Relaxed crystal structures

GeB4O7 (Pmn21), relaxed in HSE06:
{"group": "Pmn2_1", "cell": {"a": 10.704, "b": 4.399, "c": 4.21}, "sites": [["Ge", "2a", 0, 0.3271, 0.08], ["B", "4b", 0.3771, 0.1729, -0.0415], ["B", "4b", 0.2497, 0.6732, 0.9253], ["O", "2a", 0, 0.7158, 0.3516], ["O", "4b", 0.3642, 0.8519, 0.8742], ["O", "4b", 0.3589, 0.2158, 0.2864], ["O", "4b", 0.2206, 0.6332, 0.2804]]}

HfZr2GeO8 (I-42m), relaxed in HSE06:
{"group": "I-42m", "cell": {"a": 4.994, "c": 10.445}, "sites": [["Hf", "2a", 0, 0, 0], ["Zr", "4d", 0, 0.5, 0.25], ["Ge", "2b", 0, 0, 0.5], ["O", "8i", 0.196, 0.196, 0.1596], ["O", "8i", 0.2142, 0.2142, 0.4116]]}

Th3GeO8 (I-42m), relaxed in HSE06:
{"group": "I-42m", "cell": {"a": 5.462, "c": 11.311}, "sites": [["Th", "2a", 0, 0, 0], ["Th", "4d", 0, 0.5, 0.25], ["Ge", "2b", 0, 0, 0.5], ["O", "8i", 0.1911, 0.1911, 0.1563], ["O", "8i", 0.1942, 0.1942, 0.4122]]}

GeSO4 (Pnma), relaxed in HSE06:
{"group": "Pnma", "cell": {"a": 9.244, "b": 5.097, "c": 7.691}, "sites": [["Ge", "4c", 0.2028, 0.25, 0.2907], ["S", "4c", 0.1104, 0.25, 0.6885], ["O", "4c", 0.9648, 0.25, 0.624], ["O", "4c", 0.2213, 0.25, 0.5465], ["O", "8d", 0.138, 0.015, 0.798]]}

HfGe(PO4)2 (C2), relaxed in HSE06:
{"group": "C2", "cell": {"a": 9.296, "b": 5.395, "c": 8.773, "beta": 99.95}, "sites": [["Hf", "2a", 0, 0, 0], ["Ge", "2b", 0, 0.2706, 0.5], ["P", "4c", 0.3566, 0.0016, 0.1899], ["O", "4c", 0.1908, 0.0032, 0.1619], ["O", "4c", 0.4112, 0.0081, 0.3689], ["O", "4c", 0.4155, 0.2321, 0.1235], ["O", "4c", 0.4159, 0.7668, 0.1274]]}
